Relaxed structures from a DFT study of SiCl3 adsorbed on Si-terminated TiSi(210) (axes b < c < a)

They can include metastable forms and reference structures, such as a clean host or a free molecule. Learned potentials proposed many of the starting structures, and made any amorphous part.

A slab (Cl3Si33Ti32), relaxed in rev-vdW-DF2 with the first 36 atoms held:
68
Lattice="10.9641 0 0 -4.5495 8.8918 0 0 0 25" pbc="T T F"
Si -0.157 1.901 6
Si 4.657 3.206 6
Si -2.432 6.347 6
Si 2.382 7.652 6
Ti 2.087 3.151 6.142
Ti 6.984 4.295 6.142
Ti -0.188 7.597 6.142
Ti 4.709 8.741 6.142
Ti 1.447 0.019 6.636
Ti 6.344 1.162 6.636
Ti -0.828 4.465 6.636
Ti 4.069 5.608 6.636
Si 3.774 1.107 6.778
Si 8.588 2.413 6.778
Si 1.499 5.553 6.778
Si 6.313 6.859 6.778
Si 8.401 0.67 8.426
Si 2.251 1.975 8.426
Si 6.126 5.116 8.426
Si -0.024 6.421 8.426
Ti -0.319 1.92 8.568
Ti 4.578 3.064 8.568
Ti -2.594 6.366 8.568
Ti 2.303 7.51 8.568
Ti 7.73 3.234 9.062
Ti 1.663 4.377 9.062
Ti 5.455 7.68 9.062
Ti -0.612 8.823 9.062
Si 6.182 1.181 9.204
Si -0.907 4.322 9.204
Si 3.907 5.627 9.204
Si -3.182 8.768 9.204
Si -0.155 0.744 10.852
Si 3.72 3.885 10.852
Si -2.43 5.19 10.852
Si 1.445 8.331 10.852
Ti 8.236 0.705 11.025
Ti 2.167 1.827 11.034
Ti 5.958 5.13 11.045
Ti -0.104 6.277 11.027
Ti 5.329 2.014 11.517
Ti -0.745 3.147 11.501
Ti 3.05 6.444 11.486
Ti -3.009 7.583 11.491
Si 1.516 4.353 11.618
Si -0.757 8.808 11.618
Si 7.634 3.131 11.693
Si 5.369 7.564 11.653
Ti 1.295 8.391 13.345
Ti -0.231 0.641 13.36
Ti 3.586 3.955 13.353
Ti -2.486 5.115 13.357
Si 3.855 8.365 13.377
Si 1.313 2.747 13.521
Si -0.958 7.189 13.505
Si 6.177 3.954 13.551
Ti 2.937 0.842 13.771
Ti 0.652 5.285 13.753
Ti 5.566 6.411 13.945
Ti 7.881 1.884 13.971
Si -0.919 3.246 14.147
Si 2.905 6.324 14.14
Si -3.176 7.651 14.136
Si 5.205 1.879 14.185
Si 10.188 0.385 15.773
Cl 8.119 1.129 16.374
Cl 5.304 7.132 16.425
Cl 0.287 1.078 17.439

A slab (Cl3Si33Ti32), relaxed in rev-vdW-DF2 with the first 36 atoms held:
68
Lattice="10.9641 0 0 -4.5495 8.8918 0 0 0 25" pbc="T T F"
Si -0.157 1.901 6
Si 4.657 3.206 6
Si -2.432 6.347 6
Si 2.382 7.652 6
Ti 2.087 3.151 6.142
Ti 6.984 4.295 6.142
Ti -0.188 7.597 6.142
Ti 4.709 8.741 6.142
Ti 1.447 0.019 6.636
Ti 6.344 1.162 6.636
Ti -0.828 4.465 6.636
Ti 4.069 5.608 6.636
Si 3.774 1.107 6.778
Si 8.588 2.413 6.778
Si 1.499 5.553 6.778
Si 6.313 6.859 6.778
Si 8.401 0.67 8.426
Si 2.251 1.975 8.426
Si 6.126 5.116 8.426
Si -0.024 6.421 8.426
Ti -0.319 1.92 8.568
Ti 4.578 3.064 8.568
Ti -2.594 6.366 8.568
Ti 2.303 7.51 8.568
Ti 7.73 3.234 9.062
Ti 1.663 4.377 9.062
Ti 5.455 7.68 9.062
Ti -0.612 8.823 9.062
Si 6.182 1.181 9.204
Si -0.907 4.322 9.204
Si 3.907 5.627 9.204
Si -3.182 8.768 9.204
Si -0.155 0.744 10.852
Si 3.72 3.885 10.852
Si -2.43 5.19 10.852
Si 1.445 8.331 10.852
Ti 8.227 0.695 11.027
Ti 2.167 1.828 11.03
Ti 5.964 5.139 11.035
Ti -0.103 6.277 11.045
Ti 5.33 2.021 11.438
Ti -0.735 3.137 11.519
Ti 3.05 6.45 11.501
Ti -3.019 7.595 11.512
Si 1.521 4.352 11.635
Si 5.35 7.583 11.623
Si 7.647 3.119 11.677
Si -0.761 8.816 11.668
Ti 3.607 3.94 13.339
Ti -0.19 0.617 13.359
Ti -2.461 5.076 13.361
Ti 1.31 8.355 13.353
Si 1.33 2.709 13.529
Si 6.204 3.961 13.509
Si -0.966 7.152 13.508
Si 3.909 8.376 13.489
Ti 0.677 5.267 13.796
Ti 5.588 6.366 13.775
Ti 2.965 0.8 13.962
Si 5.199 1.911 13.969
Ti 7.834 1.898 13.975
Si -0.916 3.169 14.203
Si 2.983 6.293 14.158
Si -3.203 7.593 14.19
Si 1.173 8.677 15.816
Cl 3.686 0.574 16.474
Cl 7.233 1.395 16.451
Cl 1.446 7.379 17.446
